Relaxed structures from a DFT study of interstitial O near the interface of amorphous Al2O3 on amorphous InGa3Zn2O8

They can include metastable forms and reference structures, such as a clean host or a free molecule. Learned potentials proposed many of the starting structures, and made any amorphous part.

A periodic cell (Al104Ga60In20O317Zn40), relaxed in HSE06:
541
Lattice="11 11 0 -11 11 0 0 0 25.3497" pbc="T T T"
Ga -2.633 3.914 0.212
O -3.137 9.344 0.208
O 7.86 9.361 0.22
Ga -2.63 14.945 0.224
O 0.281 9.88 0.253
O 0.269 20.893 0.273
In 2.533 3.89 0.402
In 2.523 14.889 0.388
O -5.388 7.177 0.706
O 5.602 7.196 0.693
Zn -3.47 11.286 0.686
Zn 7.526 11.304 0.696
Zn -7.416 11.677 0.667
Zn 3.584 11.69 0.668
Ga -1.417 9.06 0.904
Ga -5.452 16.243 0.938
Ga 5.535 16.228 0.939
Ga -1.427 20.076 0.93
Ga 3.448 7.326 0.972
Ga 3.424 18.32 0.977
O -2.055 5.468 1.137
O 3.691 5.457 1.117
O 3.678 16.455 1.112
In -0.024 6.17 1.226
O 1.514 7.695 1.159
O -5.204 14.179 1.195
O 5.776 14.179 1.19
O -2.07 16.492 1.17
In -0.038 17.186 1.244
O 1.501 18.71 1.175
O -2.015 2.841 1.59
O -2.021 13.859 1.593
Zn -0.071 13.869 1.646
O 0.34 0.983 1.728
Zn -0.065 2.871 1.652
O -7.726 10.121 1.745
O 3.286 10.127 1.737
O 0.349 11.982 1.687
O -8.025 13.3 1.674
O 2.959 13.312 1.677
Zn -9.569 9.689 1.883
Zn 1.453 9.66 1.857
O -2.02 10.509 2.123
O 8.971 10.537 2.143
O -4.709 11.345 2.192
O 6.277 11.356 2.192
O 0.746 4.471 2.339
O -1.125 7.775 2.31
O -1.134 18.796 2.337
O 0.714 15.477 2.357
Ga -4.944 13.09 2.611
Ga 6.038 13.099 2.612
O -7.076 7.811 2.739
O 3.925 7.819 2.741
O -5.017 5.503 2.774
Zn -2.698 6.4 2.757
O -5.006 16.528 2.769
Zn -2.705 17.406 2.814
O -3.757 7.985 3.095
O 7.242 8.008 3.112
Ga -0.686 11.348 3.07
Ga 10.283 11.385 3.126
Zn -2.309 3.665 3.265
Ga -5.395 7.28 3.298
Ga 5.605 7.301 3.315
Zn -2.318 14.686 3.268
Ga -7.154 9.881 3.453
Ga 3.839 9.892 3.453
In -3.714 9.988 3.463
In 7.279 10.015 3.478
Ga -8.158 13.02 3.459
Ga 2.813 13.03 3.46
O 0.384 9.814 3.559
O 0.368 20.844 3.589
O 0.964 6.724 3.878
Ga -0.284 8.063 3.941
O -3.709 13.438 3.94
O 7.279 13.449 3.932
O -6.331 13.542 3.859
O 4.644 13.546 3.859
Zn -6.228 15.582 3.875
Zn 4.767 15.581 3.9
O 0.941 17.739 3.895
Ga -0.296 19.091 3.97
Ga 1.27 4.82 4.075
O -8.127 11.36 4.141
O 2.847 11.367 4.13
Ga 1.245 15.834 4.084
O -0.963 12.772 4.215
O -0.992 1.838 4.276
O -2.301 5.231 4.294
Zn 2.814 7.14 4.301
O -2.311 16.217 4.343
Zn 2.803 18.131 4.279
O -5.585 9.746 4.385
O 5.406 9.775 4.39
O 1.771 2.955 4.578
O 1.733 13.949 4.59
O 3.11 5.206 4.664
O 3.091 16.2 4.653
O -8.059 8.914 4.999
O 2.942 8.933 5.003
O -2.405 10.63 4.966
O 8.617 10.681 4.956
O -5.887 7.205 5.126
O 5.103 7.242 5.135
Zn -9.408 10.345 5.111
Zn 1.575 10.342 5.104
Ga -2.649 12.481 5.157
Ga 8.308 12.527 5.206
O -0.969 7.994 5.611
Ga -5.487 13.49 5.564
Ga 5.478 13.468 5.56
O -5.092 15.303 5.57
O 5.913 15.27 5.612
O -0.963 19.037 5.652
O 0.538 4.697 5.821
Zn -0.206 13.85 5.785
O 0.53 15.706 5.833
Zn -0.28 2.904 5.863
Ga -6.413 8.829 5.953
Ga 4.586 8.872 5.966
O -4.317 12.196 6.142
O 6.645 12.177 6.113
In -3.176 4.973 6.198
In -3.187 15.881 6.269
Zn 4.831 5.874 6.396
O -2.109 13.763 6.432
Zn 4.823 16.858 6.415
O -2.234 2.859 6.494
In 2.46 3.865 6.513
In 2.437 14.882 6.533
Zn -0.236 6.335 6.594
Zn -0.267 17.338 6.593
In -1.886 9.515 6.707
In 9.12 9.598 6.717
O 0.576 10.294 6.696
O 4.051 13.469 6.74
O 0.59 21.321 6.703
O -6.912 13.47 6.751
O -6.485 10.431 6.961
O 4.53 10.479 6.976
O -3.918 9.177 7.23
O 7.1 9.21 7.247
Ga -4.724 10.809 7.319
Ga 6.298 10.842 7.37
O 0.986 2.479 7.451
O -1.804 5.717 7.468
O 1.355 7.077 7.456
O 0.982 13.471 7.466
O -1.826 16.715 7.491
O 1.302 18.077 7.514
O 3.613 5.132 7.735
O -4.681 6.016 7.657
O 3.629 16.106 7.734
O -4.754 17.074 7.719
O -6.784 8.047 7.764
O 4.205 8.098 7.769
Ga 0.868 8.758 7.781
Zn -9.441 11.61 7.767
Zn 1.493 11.592 7.791
Ga 0.853 19.779 7.79
O -2.022 11.154 8.123
O 8.889 11.285 8.1
O -4.092 14.675 8.177
Ga 4.448 12.942 8.448
In -2.835 13.043 8.377
O -0.872 8.755 8.454
Ga -6.474 12.955 8.46
In 8.056 13.224 8.487
O -0.884 19.883 8.492
Zn 2.855 6.762 8.734
Ga -7.125 9.794 8.661
Ga 3.858 9.818 8.655
O -4.846 12.08 8.716
O 6.131 12.187 8.694
Zn 2.882 17.718 8.69
In -4.827 7.826 8.783
In 6.175 7.88 8.794
O -8.951 9.573 8.891
O 2.028 9.572 8.906
O -7.79 11.767 8.889
O 3.161 11.76 8.903
Ga 5.458 15.842 8.95
Ga -5.733 15.961 8.95
O -3.872 3.992 9.064
Ga 0.386 2.751 9.216
Zn -2.214 5.116 9.235
Ga 0.359 13.766 9.22
Zn -2.122 16.185 9.282
O -1.334 3.223 9.539
O -1.396 14.221 9.476
O -3.939 15.309 9.505
O 5.466 9.737 9.633
O 0.281 0.899 9.722
O -5.551 9.653 9.665
O 0.27 11.911 9.745
O -6.508 14.344 9.658
O 4.487 14.317 9.656
Ga 9.619 10.977 9.809
O 1.601 14.98 9.842
O 1.604 3.969 9.87
Ga -1.496 7.889 9.928
Ga -1.354 10.926 9.861
O -6.135 6.302 9.964
O 4.711 6.424 9.988
O -3.228 7.346 9.988
O -3.223 18.395 10.014
Ga -1.505 18.971 9.953
O -0.986 6.208 10.413
Zn -9.035 11.084 10.359
Zn 1.956 11.092 10.392
O -0.907 17.302 10.397
O 1.988 6.961 10.64
Zn -4.714 11.207 10.563
Zn 6.303 11.271 10.565
O -2.758 12.002 10.556
O 8.226 12.034 10.574
O 2.143 17.948 10.647
Ga 3.083 3.363 10.842
Ga 3.079 14.367 10.83
O -1.166 9.451 11.007
O -1.184 20.519 11.018
In 0.702 5.399 11.222
In 0.771 16.451 11.183
O -8.013 9.819 11.346
O 2.965 9.809 11.366
O -8.536 12.765 11.533
O 2.452 12.786 11.554
In -1.837 2.609 11.695
Zn -3.155 6.312 11.743
In -1.878 13.603 11.657
Ga 4.434 6.393 11.809
Zn -3.151 17.339 11.755
Ga 4.435 17.384 11.763
Ga 2.171 8.29 11.918
Ga 2.212 19.31 11.929
O -0.049 14.575 11.966
O 3.55 15.685 12.046
O -0.013 3.547 12.088
O 3.572 4.682 12.053
O -5.657 12.018 12.069
O 5.332 12.022 12.081
O -2.81 4.449 12.152
O -2.776 15.48 12.166
O -4.922 6.908 12.418
O 6.083 6.916 12.43
Zn -7.307 11.164 12.543
Zn 3.709 11.129 12.562
O -0.697 1.068 12.831
Ga 1.079 1.544 12.804
O -0.684 12.116 12.837
Ga 1.104 12.553 12.847
Ga -1.139 9.085 12.873
Ga -1.13 20.123 12.869
O 3.481 7.483 13.001
O -2.499 7.841 12.977
O 0.631 8.337 13.04
O 3.505 18.477 12.996
O -2.491 18.866 12.978
O 0.639 19.328 13.012
O 0.659 5.652 13.324
O 0.631 16.65 13.294
Ga -4.799 12.861 13.417
Ga 6.201 12.858 13.427
Ga -4.256 8.239 13.549
O -9.016 11.065 13.519
O 2.002 11.088 13.548
Ga 6.753 8.25 13.563
O -2.956 13.117 13.61
O 8.042 13.104 13.629
O -4.993 14.67 13.689
O 6.004 14.665 13.699
Al 0.051 15.06 13.686
Al -3.163 4.089 13.843
Zn 4.132 4.14 13.784
O -4.422 10.034 13.791
O 6.566 10.04 13.803
Al -3.169 15.098 13.844
Zn 4.136 15.155 13.774
Al 0.153 4.064 13.857
O 1.378 2.798 14.054
O 1.291 13.877 14.075
Al 0.721 7.065 14.31
Al 0.718 18.058 14.292
O -1.274 10.034 14.443
O 9.732 10.031 14.46
O -1.458 4.019 14.609
Ga 9.457 11.949 14.59
Ga -1.537 11.954 14.587
O -1.447 15.036 14.608
O -3.481 5.607 14.806
Al -7.237 7.5 14.838
Al 3.757 7.511 14.847
O -3.484 16.612 14.807
O 4.224 5.715 15.027
O 4.231 16.711 15.032
O -5.205 7.615 15.104
O 5.794 7.619 15.11
O -7.597 9.305 15.097
O 3.409 9.314 15.109
O -5.46 12.364 15.124
O 5.529 12.36 15.131
Al -8.957 10.48 15.152
Al 2.048 10.485 15.179
O 2.114 6.814 15.298
Al -4.497 10.844 15.322
Al 6.493 10.846 15.338
O 2.113 17.788 15.273
O -0.647 18.287 15.345
O -0.651 7.29 15.354
O 3.333 3.438 15.52
O 3.321 14.437 15.504
Al -5.097 5.793 15.634
Al -5.103 16.8 15.639
Al 1.512 2.516 15.827
Al -2.214 6.502 15.752
Al -2.209 17.502 15.751
O -0.425 1.911 15.887
O 0.859 4.298 15.893
Al 2.562 5.134 15.869
O -2.908 11.387 15.911
O 8.085 11.383 15.919
O -0.433 12.915 15.891
Al 1.476 13.529 15.851
Al 2.582 16.131 15.893
Al -1.02 9.007 15.953
O 0.709 9.667 16.047
Al -1.008 20.001 15.962
O 0.724 20.656 16.042
O -2.702 8.229 16.099
O -8.661 11.96 16.053
O 2.324 11.982 16.054
O 0.889 15.289 16.131
O -2.695 19.226 16.104
Al -6.163 13.705 16.176
Al 4.823 13.705 16.172
Al -1.135 3.568 16.389
Al -1.117 14.579 16.402
O -5.218 9.809 16.524
O 5.778 9.803 16.539
O -5.134 15.136 16.49
O 5.864 15.129 16.49
Al -4.371 8.219 16.745
Al -6.883 9.368 16.735
Al 6.638 8.22 16.754
Al 4.114 9.361 16.757
O -1.947 5.186 16.942
O -1.947 16.189 16.939
O -2.83 2.877 16.969
O 4.099 7.646 17.015
O -6.888 7.656 17.008
O -2.834 13.881 16.955
O -4.244 6.378 17.179
O -4.247 17.381 17.183
Al -3.615 4.423 17.367
Al -3.61 15.427 17.366
Al -2.941 12.221 17.479
Al 8.054 12.216 17.485
O 2.658 5.303 17.613
O -8.033 10.205 17.646
O 2.944 10.212 17.632
O 2.717 16.32 17.632
O -6.595 12.952 17.669
O 4.397 12.952 17.667
O 1.641 2.574 17.772
Al 1.198 9.631 17.78
O 1.63 13.54 17.816
Al 1.22 20.63 17.771
Al -8.221 12.034 17.916
Al 2.768 12.039 17.924
Al 2.933 6.976 18.148
O -0.728 9.123 18.106
O -0.718 20.127 18.097
O -0.576 3.481 18.197
O 1.482 7.966 18.237
O -0.607 14.47 18.223
Al 1.26 15.356 18.233
Al 2.958 17.991 18.158
O 1.494 18.968 18.237
Al 1.276 4.343 18.336
O -4.366 11.622 18.333
O 6.631 11.619 18.338
Al 0.027 1.813 18.527
O -4.072 8.538 18.471
O 6.933 8.536 18.481
O -1.543 11.826 18.486
O 9.466 11.827 18.476
O 0.213 5.741 18.59
O -10.004 11.221 18.578
O 0.975 11.207 18.604
Al 0.02 12.816 18.564
O 0.208 16.748 18.574
Al -3.66 6.838 18.937
Al -3.655 17.835 18.942
Al -1.443 5.071 18.95
Al -0.161 7.444 18.956
Al -1.436 16.069 18.958
Al -0.153 18.444 18.953
O -3.4 4.788 19.086
O -1.915 6.873 19.082
O -3.399 15.792 19.087
O -1.911 17.876 19.088
Al -5.763 12.557 19.215
Al 5.232 12.553 19.211
Al -1.443 10.26 19.342
Al 9.562 10.261 19.335
Al -4.526 10.067 19.39
Al 6.471 10.062 19.404
O -6.182 9.363 19.649
O 4.803 9.363 19.627
O -7.502 11.94 19.668
O 3.498 11.934 19.666
O 3.553 6.799 19.77
O 3.559 17.82 19.786
O 1.951 15.267 20.036
O 1.975 4.252 20.064
O -4.947 6.443 20.095
O 6.052 6.443 20.097
O -4.94 13.916 20.133
O 6.057 13.911 20.129
O 0.577 1.904 20.241
O -2.938 10.082 20.219
O 8.071 10.099 20.217
O 0.557 12.892 20.276
Al 1.072 11.148 20.486
Al -9.915 11.158 20.47
Al -4.762 15.703 20.525
Al 6.232 15.701 20.521
Al -6 7.839 20.636
Al 4.997 7.841 20.617
O -8.804 9.748 20.587
O 2.191 9.741 20.589
O -5.182 11.47 20.624
O 5.813 11.463 20.624
O -1.124 4.703 20.671
O 0.277 7.495 20.674
Al -7.129 10.472 20.673
Al 3.866 10.468 20.668
O -1.127 15.713 20.681
O 0.283 18.503 20.671
Al 3.036 5.496 20.816
O -0.471 10.319 20.777
Al 3.022 16.493 20.792
O -0.458 21.33 20.764
Al 1.403 3.038 21.239
Al 1.396 14.061 21.219
O 4.457 4.596 21.388
O 4.449 15.597 21.374
Al 0.137 5.825 21.526
Al 1.819 8.147 21.523
Al -4.332 12.824 21.48
Al 6.666 12.82 21.477
Al 0.141 16.832 21.527
Al 1.823 19.151 21.526
O -4.656 8.597 21.599
O 6.344 8.623 21.561
O 1.893 6.251 21.918
O -7.317 8.218 21.883
O 3.686 8.205 21.869
Al -3.295 9.573 21.882
Al 7.708 9.588 21.877
O 1.899 17.256 21.915
O -3.73 4.876 22.027
O -2.658 13.349 21.979
O 8.34 13.351 21.969
O -3.725 15.881 22.031
Al -2.041 4.22 22.139
Al -2.038 15.222 22.146
O 2.764 13.45 22.234
O -9.9 11.407 22.266
O 1.098 11.38 22.282
O -8.226 13.449 22.252
O 0.508 3.985 22.387
O 0.511 14.999 22.388
O -6.993 10.938 22.476
O 4.004 10.938 22.471
Al -0.285 10.163 22.589
Al 4.214 14.383 22.641
Al -0.28 21.18 22.581
O -1.814 9.049 22.713
Al -6.776 14.382 22.656
O -1.811 20.064 22.708
O -1.132 6.025 22.758
O -3.801 11.094 22.846
O 7.2 11.108 22.841
O -5.287 13.448 22.844
O 5.704 13.449 22.835
O -1.12 17.046 22.765
O 0.901 8.81 23.026
Al -8.43 11.822 23.036
Al 2.569 11.828 23.028
O 0.902 19.829 23.033
Al -4.353 5.763 23.435
O -5.919 6.399 23.423
O 5.09 6.406 23.412
Al -4.344 16.774 23.436
Al -1.675 7.464 23.535
Al -6.713 7.916 23.479
Al 4.295 7.923 23.469
Al -5.533 10.805 23.511
Al 5.466 10.819 23.505
Al -2.476 12.351 23.458
Al 8.531 12.368 23.456
Al -1.668 18.483 23.538
O -1.673 3.763 23.933
O -0.973 11.47 23.864
O 10.031 11.479 23.862
O -1.677 14.791 23.943
O -3.344 7.101 24.023
O -3.341 18.121 24.02
Al 0.092 3.96 24.058
O -5.542 9.145 24.136
O 5.469 9.154 24.116
Al 0.089 14.981 24.058
O -6.886 14.476 24.416
O 4.103 14.478 24.402
O 2.968 8.026 24.625
O 2.956 19.021 24.633
O -8.849 11.547 24.687
O 2.162 11.563 24.683
O -4.309 4.577 24.819
Al 1.13 8.375 24.764
Al -5.23 13.58 24.766
Al 5.762 13.592 24.756
O -4.301 15.597 24.827
Al 1.12 19.389 24.776
O -5.825 11.853 24.9
O 5.175 11.862 24.896
O -3.416 12.897 24.861
O 7.583 12.91 24.86
O 0.975 5.141 25.004
O -0.659 7.688 24.975
Al -4.352 8.18 25.044
Al 6.65 8.198 25.042
O 0.567 13.6 25.048
O 0.962 16.155 25.021
O -0.667 18.705 24.989
O 0.567 2.588 25.062
Al 0.44 0.747 25.212
Al 0.447 11.748 25.19
